Relaxed structures from a DFT study of randomly placed Lu atoms on Al sites in Al2Lu (Fd-3m); 5.9 per 100 lattice sites, or 9% of the Al sites

They can include metastable forms, forms that only their symmetry keeps from distorting, and reference structures, such as a clean host or a free molecule. Many lattices were held, and may come from another functional. Learned potentials proposed many of the starting structures, and made any amorphous part.

A periodic cell (124 Al and 80 Lu atoms), relaxed in PBEsol with the lattice free:
204
Lattice="3.9276 -11.7587 7.8381 -11.7075 -7.7872 -3.8788 7.8551 -7.8066 -15.6271" pbc="T T T"
Lu -2.009 -13.652 -17.499
Al -4.84 -14.65 -16.579
Al -2.904 -16.604 -16.538
Al 1.02 -12.717 -16.528
Lu 4.007 -11.734 -15.603
Lu 7.804 -7.817 -15.582
Lu -0.011 -15.696 -15.535
Al -0.944 -20.509 -14.594
Al 0.995 -18.577 -14.576
Al -2.906 -14.682 -14.574
Al -0.96 -12.758 -14.569
Al 1.168 -10.911 -14.618
Al 2.988 -16.677 -14.541
Lu -1.921 -17.581 -13.63
Lu -5.762 -13.709 -13.602
Lu 2.01 -13.721 -13.578
Lu 5.915 -9.768 -13.646
Lu 0.972 -8.795 -12.793
Al -2.892 -20.494 -12.659
Al -0.935 -14.667 -12.658
Al 6.885 -14.634 -12.678
Al 4.935 -12.682 -12.656
Al 3.034 -10.785 -12.667
Al -0.952 -22.45 -12.642
Al 2.943 -18.518 -12.627
Al 0.986 -16.61 -12.64
Al -2.902 -12.738 -12.637
Lu 0.005 -19.488 -11.702
Lu -3.844 -15.659 -11.684
Lu 3.943 -15.612 -11.687
Lu -0.002 -11.765 -11.673
Lu 7.846 -11.727 -11.684
Lu 4.037 -7.855 -11.743
Lu -7.728 -11.728 -11.514
Al -0.949 -24.427 -10.715
Al 0.965 -22.432 -10.717
Al 2.932 -20.403 -10.71
Al -2.89 -18.544 -10.719
Al 4.905 -18.469 -10.734
Al -0.936 -16.598 -10.701
Al 6.855 -16.558 -10.733
Al 1.004 -14.646 -10.709
Al 8.799 -14.626 -10.718
Al -4.798 -12.758 -10.693
Al 2.989 -12.713 -10.711
Al -2.884 -10.797 -10.679
Al 4.947 -10.778 -10.694
Al -0.974 -8.806 -10.713
Al 6.867 -8.815 -10.71
Lu -1.882 -21.454 -9.786
Lu 5.893 -13.669 -9.754
Lu -5.747 -9.745 -9.752
Lu 5.921 -21.398 -9.709
Lu 9.785 -17.552 -9.718
Lu 1.973 -17.521 -9.748
Lu -1.891 -13.696 -9.741
Lu 2.016 -9.806 -9.733
Al 0.943 -20.408 -8.786
Al -0.938 -18.517 -8.794
Al 6.901 -18.523 -8.791
Al -2.893 -16.598 -8.774
Al 4.92 -16.552 -8.79
Al -4.808 -14.677 -8.768
Al 2.962 -14.626 -8.791
Al -6.787 -12.783 -8.769
Al 1.025 -12.69 -8.781
Al -0.928 -10.768 -8.758
Al 6.887 -10.762 -8.787
Al -2.845 -8.786 -8.785
Al 4.942 -8.834 -8.759
Lu 2.969 -22.406 -8.653
Al 8.863 -20.531 -8.733
Al -8.842 -10.736 -8.746
Al 3.031 -6.906 -8.721
Lu 0.035 -23.517 -7.751
Lu -3.901 -19.485 -7.846
Lu 3.919 -19.384 -7.837
Lu 0.03 -15.599 -7.804
Lu 7.85 -15.627 -7.838
Lu -3.795 -11.776 -7.828
Lu 3.95 -11.718 -7.813
Lu 0.022 -7.881 -7.758
Al -2.739 -22.467 -6.999
Al -0.91 -20.467 -6.874
Al 6.982 -20.529 -6.858
Al 8.878 -18.581 -6.854
Al 2.943 -16.549 -6.859
Al 4.906 -14.606 -6.877
Al 6.873 -12.694 -6.853
Al 0.981 -18.47 -6.849
Al -4.84 -16.573 -6.826
Al -2.869 -14.653 -6.826
Al -0.913 -12.701 -6.831
Al 1.046 -10.756 -6.831
Lu -6.777 -10.74 -6.807
Al -4.722 -8.76 -6.809
Al 3.008 -8.823 -6.815
Al -2.815 -6.884 -6.821
Al 4.965 -6.914 -6.784
Lu 5.917 -17.557 -5.955
Lu -1.905 -17.534 -5.868
Lu 1.998 -13.65 -5.882
Lu 5.914 -9.793 -5.854
Lu 1.861 -21.495 -5.774
Lu -5.786 -13.697 -5.815
Lu -9.807 -9.771 -5.759
Lu -1.835 -9.807 -5.847
Lu 1.989 -5.93 -5.799
Al 8.878 -16.614 -4.963
Al 6.875 -14.632 -4.979
Lu -2.902 -20.599 -4.882
Al -4.88 -18.527 -4.872
Al 2.905 -18.516 -4.89
Al -6.78 -16.563 -4.886
Al 1.013 -16.585 -4.89
Al -0.901 -14.635 -4.91
Al -2.845 -12.728 -4.862
Al 4.915 -12.671 -4.93
Al 2.982 -10.745 -4.891
Al 1.057 -8.809 -4.867
Al -0.873 -22.569 -4.818
Al -4.713 -10.794 -4.831
Al -0.916 -6.863 -4.842
Al -2.837 -4.932 -4.839
Lu -6.758 -8.75 -4.727
Lu 3.892 -15.569 -3.98
Lu 0.096 -19.539 -3.887
Lu -3.869 -15.607 -3.928
Lu 0.079 -11.715 -3.928
Lu -3.704 -7.862 -3.887
Lu 3.954 -7.836 -3.886
Lu 0.003 -3.913 -3.864
Lu -7.869 -11.774 -3.799
Al -0.872 -16.598 -2.972
Al 1.035 -14.612 -2.985
Al 2.962 -12.665 -2.969
Al 4.908 -10.724 -2.961
Al 4.857 -18.656 -2.882
Al -2.86 -18.573 -2.926
Lu 6.908 -16.638 -2.923
Al -6.815 -14.605 -2.94
Al -4.837 -12.708 -2.912
Al -2.822 -10.794 -2.928
Al -0.889 -8.831 -2.946
Al 1.022 -6.851 -2.907
Al -4.853 -4.879 -2.867
Al 2.893 -4.945 -2.916
Al -4.876 -20.503 -2.837
Al -8.883 -8.787 -2.813
Al -7.029 -6.713 -2.817
Lu -5.855 -17.558 -1.985
Lu -1.839 -13.621 -2.02
Lu 5.815 -13.64 -2.009
Lu 2.016 -9.75 -1.974
Lu 1.976 -17.606 -1.948
Lu -5.854 -9.906 -1.877
Lu -1.874 -5.869 -1.917
Al -0.816 -18.601 -0.978
Al -4.97 -14.627 -0.998
Al 2.93 -14.586 -0.973
Al 1.05 -12.66 -1.034
Al -0.889 -10.724 -0.997
Lu -4.868 -6.958 -0.977
Al 2.925 -6.854 -0.955
Lu 4.89 -16.652 -0.914
Lu -2.888 -16.612 -0.931
Al -6.857 -12.699 -0.943
Al -8.835 -10.765 -0.893
Al -2.802 -8.88 -0.933
Al 0.964 -4.909 -0.932
Al -0.981 -2.925 -0.933
Lu 3.962 -11.761 -0.055
Lu -3.948 -19.507 0.045
Lu 0.178 -15.649 -0.036
Lu -3.933 -11.665 -0.02
Lu 0.009 -7.795 -0.011
Lu -7.811 -15.568 0.082
Al -0.913 -12.602 0.912
Al 0.972 -10.692 0.893
Al 2.947 -8.732 0.925
Lu -2.973 -14.581 1.028
Al -0.967 -4.881 1.034
Al 0.939 -2.964 1.041
Al -6.832 -18.563 1.122
Al -4.965 -16.638 1.082
Al 2.964 -16.62 1.103
Al 4.885 -14.658 1.097
Al -2.877 -6.859 1.06
Lu 1.984 -13.669 1.942
Lu -5.927 -13.61 2.047
Lu -1.92 -9.759 1.983
Lu 1.938 -5.862 1.988
Lu -1.822 -17.656 2.059
Lu 2.936 -10.722 2.937
Al 0.923 -8.725 2.915
Al -6.858 -16.617 3.021
Lu -0.921 -14.628 2.972
Al 4.922 -12.764 2.97
Al -2.938 -12.554 3.007
Al -4.98 -18.561 3.071
Lu -3.962 -15.652 4.013
Lu 0.024 -11.691 4.005
Al 1.056 -14.71 4.988
Al 2.967 -12.76 4.976

A periodic cell (124 Al and 80 Lu atoms), relaxed in PBEsol with the lattice free:
204
Lattice="7.8033 -11.719 3.9034 -15.6373 -3.9261 3.906 -0.0065 -7.8178 -15.6157" pbc="T T T"
Lu -2.088 -9.761 -13.583
Al -3.018 -12.709 -12.599
Al -4.937 -10.744 -12.638
Al 0.858 -8.977 -12.629
Al -1.227 -6.965 -12.631
Lu -3.941 -15.592 -11.653
Lu 3.851 -15.615 -11.685
Lu -7.807 -11.712 -11.688
Lu -0.037 -11.792 -11.589
Lu -4.005 -7.866 -11.645
Al 4.75 -18.575 -10.69
Al -6.874 -14.624 -10.689
Al 1.027 -14.622 -10.702
Al -4.923 -12.698 -10.702
Al 2.931 -12.696 -10.692
Al -10.632 -10.671 -10.734
Al -2.981 -10.737 -10.686
Al -8.745 -8.791 -10.697
Al -1.046 -8.843 -10.691
Lu -0.969 -16.63 -10.65
Lu -12.686 -12.64 -10.632
Lu 1.941 -17.618 -9.701
Lu -5.843 -17.534 -9.738
Lu -9.728 -13.682 -9.689
Lu -1.998 -13.645 -9.69
Lu -5.875 -9.794 -9.714
Lu 1.978 -9.799 -9.719
Lu -1.998 -5.837 -9.737
Al -6.742 -20.425 -8.778
Al -8.782 -18.492 -8.772
Al -10.658 -8.721 -8.772
Al -4.877 -6.875 -8.778
Al 0.961 -20.55 -8.739
Al -0.996 -18.631 -8.674
Al -10.768 -16.618 -8.73
Al -3.006 -16.615 -8.695
Al 4.767 -16.599 -8.723
Al -12.683 -14.717 -8.685
Al -4.929 -14.626 -8.741
Al 2.906 -14.615 -8.712
Al -6.848 -12.691 -8.746
Al 0.983 -12.683 -8.736
Al -1.026 -10.768 -8.74
Al -8.753 -10.717 -8.741
Al -2.978 -8.83 -8.745
Lu -7.77 -23.349 -7.78
Lu -3.87 -19.517 -7.775
Lu -7.823 -15.612 -7.778
Lu -3.942 -11.729 -7.801
Lu 3.905 -11.714 -7.813
Lu -0.042 -7.856 -7.799
Lu -7.792 -7.818 -7.794
Lu 0.029 -15.581 -7.728
Lu -11.596 -11.696 -7.742
Lu -14.648 -10.734 -6.953
Al 2.928 -8.804 -6.851
Al -1.004 -4.899 -6.866
Al 0.996 -18.586 -6.796
Al -6.778 -18.464 -6.823
Al -4.889 -16.559 -6.805
Al 2.925 -16.614 -6.821
Al -10.716 -14.675 -6.789
Al -2.964 -14.61 -6.808
Al 4.854 -14.623 -6.817
Al -8.779 -12.703 -6.823
Al -1.013 -12.682 -6.834
Al -6.831 -10.752 -6.829
Al 0.955 -10.745 -6.844
Al -4.89 -8.812 -6.825
Al -12.624 -8.728 -6.835
Al -2.952 -6.871 -6.843
Lu -8.791 -20.517 -6.748
Lu -5.726 -21.338 -5.878
Lu -1.953 -17.574 -5.869
Lu -5.88 -13.671 -5.853
Lu 1.962 -13.633 -5.89
Lu -9.742 -9.763 -5.87
Lu -1.982 -9.789 -5.867
Lu -9.805 -17.548 -5.814
Lu -5.863 -5.946 -5.84
Al -4.823 -18.476 -4.875
Al 0.94 -16.683 -4.917
Al -6.824 -16.574 -4.863
Al -8.784 -14.651 -4.879
Al -1.055 -14.66 -4.923
Al 6.813 -14.625 -4.894
Al -10.721 -12.722 -4.872
Al -2.968 -12.685 -4.912
Al 4.866 -12.681 -4.931
Al -12.667 -10.758 -4.885
Al -4.897 -10.763 -4.897
Al 2.92 -10.728 -4.927
Al -14.654 -8.772 -4.884
Al -6.841 -8.808 -4.901
Al 0.937 -8.83 -4.929
Al -8.811 -6.876 -4.892
Al -1.017 -6.9 -4.924
Al -2.967 -4.969 -4.912
Lu 0.003 -3.936 -4.092
Lu -7.816 -11.741 -3.956
Lu -7.814 -19.414 -3.866
Lu 3.927 -15.676 -3.944
Lu -3.908 -15.623 -3.911
Lu -0.039 -11.691 -3.944
Lu -3.937 -7.863 -3.925
Lu -11.709 -7.831 -3.937
Al -6.842 -14.659 -2.954
Al -4.886 -12.73 -2.975
Al 2.933 -12.659 -2.958
Al -10.741 -10.782 -2.998
Al -2.948 -10.788 -2.966
Al 4.787 -10.743 -2.999
Al -8.827 -8.813 -2.995
Al -1.006 -8.827 -2.952
Al -6.882 -6.862 -2.961
Al 0.935 -6.942 -2.962
Al -3.03 -3.031 -2.955
Al -2.92 -18.549 -2.934
Al -1.035 -16.666 -2.943
Al -8.803 -16.602 -2.942
Lu 0.961 -14.669 -2.933
Al -4.912 -4.954 -2.939
Lu 5.777 -13.714 -2.069
Lu -5.854 -17.57 -1.975
Lu -9.819 -13.729 -2.039
Lu -13.733 -9.842 -2.047
Lu -5.909 -9.805 -2.044
Lu 1.898 -9.787 -1.98
Lu -9.747 -5.858 -2.002
Lu -1.973 -5.946 -2.031
Lu -2.005 -13.677 -1.939
Al -6.867 -12.767 -1.089
Al -8.839 -10.797 -1.107
Al -10.716 -8.798 -1.095
Al -12.656 -6.806 -1.104
Al -2.94 -16.643 -0.998
Al -4.864 -14.69 -1.037
Al -1.009 -10.778 -0.998
Al -2.93 -8.82 -1.042
Al -4.909 -6.833 -1.044
Al -6.871 -4.897 -1.013
Lu -0.821 -2.906 -1.047
Al 2.944 -14.678 -0.939
Al 0.961 -12.668 -0.934
Al 2.908 -6.909 -0.95
Al 1.001 -5.086 -0.921
Lu -7.8 -15.664 -0.096
Lu -11.771 -11.759 -0.1
Lu -3.872 -11.815 -0.071
Lu -7.902 -7.778 -0.054
Lu -0.057 -15.672 0.031
Lu 3.818 -11.681 -0.031
Lu -0.058 -7.92 0.035
Lu -4.026 -3.951 0.013
Al -9.021 -12.727 0.724
Al -6.844 -18.583 0.883
Al -4.864 -16.654 0.902
Lu 6.78 -12.66 0.898
Lu -12.715 -8.808 0.914
Al -10.684 -6.794 0.934
Al -2.929 -14.696 0.962
Al -1.011 -12.714 0.988
Al 0.948 -10.784 0.965
Lu -4.965 -8.84 0.97
Al 2.873 -8.795 0.995
Al -2.974 -6.873 0.975
Al -8.782 -4.892 0.986
Lu -1.037 -4.87 1.001
Al -6.85 -2.946 0.987
Lu -6.941 -10.883 1.054
Al 1.064 -3.001 1.115
Lu -5.727 -13.717 1.915
Lu 1.891 -13.716 1.945
Lu -13.555 -5.791 1.9
Lu -1.979 -9.853 1.977
Lu -9.808 -9.804 2.025
Lu 5.75 -9.727 1.997
Lu 1.991 -5.91 2.013
Lu -5.914 -5.828 1.991
Al -6.75 -16.601 2.801
Lu -8.727 -14.532 2.849
Al -0.982 -14.683 2.922
Al -10.858 -12.695 2.92
Al 2.861 -10.801 2.922
Al 0.996 -8.803 2.919
Al -10.67 -4.835 2.916
Al -2.909 -12.767 2.96
Al 4.754 -12.72 2.981
Al -4.861 -10.823 3.031
Al -6.922 -8.771 3.042
Al -1 -6.851 2.965
Al -8.787 -6.784 2.973
Lu -3.854 -15.626 3.874
Lu 0.022 -11.787 3.879
Lu -11.657 -7.809 3.92
Lu -7.824 -11.704 4.085
Al -6.712 -14.603 4.883
Al -4.817 -12.697 4.935
Al 2.865 -12.696 4.899
Al -2.952 -10.819 4.939
Al -10.793 -10.735 4.929
Al -8.826 -8.753 4.944
Lu -1.89 -13.659 5.858
Al -4.791 -14.58 6.802

A periodic cell (124 Al and 80 Lu atoms), relaxed in PBEsol with the lattice free:
204
Lattice="0.0165 15.6489 -0.0317 3.9087 -3.8763 -15.6661 -15.594 -3.9208 -3.8951" pbc="T T T"
Lu -11.653 0.035 -19.541
Al -10.712 4.882 -18.574
Al -10.742 -2.948 -18.502
Al -8.797 -0.973 -18.524
Al -8.751 6.792 -18.504
Lu -5.813 -1.958 -17.555
Lu -9.761 1.992 -17.602
Lu -5.824 5.791 -17.574
Lu -9.769 -5.852 -17.526
Al -10.699 -0.936 -16.657
Al -8.775 4.879 -16.655
Al -0.92 4.916 -16.683
Al -2.828 6.854 -16.667
Al -6.802 -4.841 -16.581
Al -8.779 -2.931 -16.594
Al -0.975 -2.934 -16.596
Al -2.91 -0.965 -16.63
Al -4.877 0.959 -16.644
Al -6.823 2.914 -16.648
Al -10.722 6.827 -16.612
Al -4.829 8.883 -16.627
Lu -11.677 -3.924 -15.671
Lu -7.783 -0.003 -15.666
Lu -3.869 3.88 -15.745
Lu -11.687 3.954 -15.688
Lu -7.814 7.867 -15.669
Lu 0.045 7.862 -15.674
Lu -3.887 -3.897 -15.612
Lu 0.01 -0.052 -15.646
Lu 3.896 11.695 -15.624
Al -0.886 2.944 -14.782
Al -8.772 -4.87 -14.666
Al -6.799 -2.931 -14.682
Al 0.998 -2.933 -14.667
Al -4.875 -0.989 -14.693
Al 2.917 -0.979 -14.662
Al -12.632 -0.88 -14.732
Al -2.926 0.94 -14.739
Al -10.721 1.03 -14.735
Al -8.751 2.955 -14.709
Al -6.889 4.871 -14.67
Al 1.01 4.967 -14.711
Lu -4.814 6.814 -14.655
Al -12.652 6.88 -14.702
Al 2.946 6.887 -14.724
Al -10.699 8.812 -14.706
Al -2.824 8.864 -14.674
Al -0.939 10.781 -14.684
Lu -9.774 -1.954 -13.776
Lu -5.838 1.964 -13.757
Lu 1.993 2.032 -13.766
Lu -1.98 -2.003 -13.72
Lu -9.735 5.907 -13.737
Lu -1.813 5.951 -13.719
Lu -5.843 9.834 -13.689
Lu 1.975 9.807 -13.72
Al -1.006 0.822 -12.889
Al -10.719 -4.886 -12.755
Al 0.957 -1.047 -12.769
Al -6.753 -0.936 -12.8
Al -8.744 1.08 -12.836
Al -10.702 3.017 -12.827
Al -12.645 4.943 -12.772
Al 2.974 4.966 -12.788
Al 1.02 6.908 -12.764
Al 2.94 -2.953 -12.723
Al -12.663 -2.93 -12.739
Al -4.851 -2.936 -12.735
Lu -2.841 2.996 -12.75
Al -6.863 6.841 -12.692
Al -8.763 8.845 -12.736
Al -0.91 8.865 -12.736
Al -2.864 10.798 -12.728
Al -4.98 4.891 -12.583
Lu -11.699 0.092 -11.869
Lu -7.762 -3.91 -11.801
Lu 0.076 4.068 -11.769
Lu -11.629 7.829 -11.82
Lu 0.024 11.75 -11.773
Lu -3.918 -0.011 -11.722
Lu -7.815 3.908 -11.739
Lu -3.831 7.895 -11.72
Al -10.762 -2.929 -10.863
Al -12.652 3.037 -10.886
Al -12.669 -4.825 -10.832
Al -2.929 -2.921 -10.779
Al -1.019 -1.038 -10.773
Lu -8.786 -0.902 -10.835
Lu 0.923 1.036 -10.845
Al -6.77 1.068 -10.774
Al -10.667 4.937 -10.849
Al -8.732 6.873 -10.807
Al -0.921 6.925 -10.785
Al -6.791 8.831 -10.81
Al 1.013 8.858 -10.809
Al -4.862 10.771 -10.804
Al -4.881 2.977 -10.729
Al -2.903 4.997 -10.727
Lu -13.656 -1.944 -9.877
Lu -13.632 5.919 -9.89
Lu 1.989 5.953 -9.873
Lu -9.694 9.832 -9.898
Lu 1.965 -1.982 -9.787
Lu -5.788 -1.943 -9.825
Lu -9.709 2.108 -9.811
Lu -5.847 5.925 -9.771
Lu -1.933 9.827 -9.839
Lu -1.991 2.016 -9.726
Al -8.727 4.933 -8.857
Al -4.845 8.82 -8.855
Al -6.785 10.746 -8.87
Al 0.975 10.789 -8.888
Al -8.77 -2.91 -8.835
Al -10.719 -1.027 -8.755
Al -2.941 -0.966 -8.819
Al -4.88 0.992 -8.79
Lu -12.661 1.069 -8.799
Al -6.772 2.988 -8.803
Al 0.983 3.034 -8.838
Al -0.925 4.997 -8.832
Al -10.649 6.799 -8.821
Al -2.892 6.903 -8.842
Lu -12.623 8.833 -8.835
Al -0.982 12.716 -8.846
Lu -11.751 -3.839 -7.885
Lu -0.041 -0.008 -7.874
Lu -7.761 0.083 -7.859
Lu -3.908 3.993 -7.87
Lu -11.686 4.055 -7.871
Lu -7.765 7.81 -7.875
Lu 0.005 7.922 -7.931
Lu -3.867 11.704 -7.913
Al -6.849 -2.828 -6.978
Al 0.999 4.96 -6.989
Al 0.935 12.731 -6.951
Al -4.892 -0.934 -6.905
Al -10.601 0.887 -6.853
Al -2.898 0.981 -6.922
Al -8.693 2.977 -6.898
Al -0.917 2.971 -6.926
Al -14.632 4.947 -6.85
Al -6.793 4.946 -6.906
Al -4.865 6.878 -6.897
Al -2.898 8.831 -6.925
Al -0.961 10.755 -6.926
Al -14.644 -2.984 -6.81
Al -12.67 -0.996 -6.841
Al -12.697 6.825 -6.817
Lu -8.812 10.757 -6.825
Al -10.703 8.635 -6.719
Lu -1.927 5.935 -6.009
Lu -1.949 -1.934 -5.901
Lu -5.853 1.966 -5.887
Lu -9.655 5.842 -5.881
Lu -5.822 9.68 -5.886
Lu -9.672 -1.902 -5.79
Lu -13.669 1.877 -5.758
Lu -13.683 9.735 -5.845
Al 0.989 7.054 -5.094
Al -0.971 8.87 -4.974
Al -2.878 10.749 -4.957
Al -6.855 -0.885 -4.853
Al 0.895 -0.941 -4.946
Al -8.702 0.944 -4.87
Al -0.921 0.927 -4.894
Lu -10.724 2.918 -4.899
Lu -2.89 2.97 -4.882
Al -12.714 4.947 -4.868
Al -4.927 4.932 -4.894
Al -14.615 6.847 -4.869
Al -6.785 6.817 -4.889
Lu -4.927 12.707 -4.912
Lu -12.603 -2.99 -4.825
Al -14.659 -1.033 -4.79
Al -8.765 8.7 -4.824
Al -10.676 10.581 -4.676
Lu -3.915 7.839 -3.979
Lu 0.054 3.817 -3.903
Lu -7.753 3.913 -3.874
Lu -11.699 7.744 -3.851
Lu -0.047 11.742 -3.933
Lu -11.697 -0.036 -3.798
Lu -3.898 0.01 -3.84
Lu -7.83 11.683 -3.766
Lu -0.939 6.754 -2.998
Al -0.982 -0.992 -2.893
Al -4.926 2.921 -2.871
Al -10.742 4.908 -2.877
Al -8.749 6.81 -2.916
Al -6.78 8.725 -2.914
Al -4.839 10.688 -2.897
Al -2.887 12.692 -2.9
Al -8.758 -0.972 -2.825
Al -6.831 0.939 -2.83
Al -3.058 4.868 -2.785
Al -10.667 12.708 -2.809
Lu -1.93 9.784 -1.963
Lu -1.91 1.894 -1.879
Lu -5.874 5.853 -1.939
Lu -5.829 13.712 -1.923
Al -2.93 6.848 -0.955
Al -0.972 12.709 -0.992
Al -2.899 14.654 -0.968
Al -0.958 4.816 -0.895
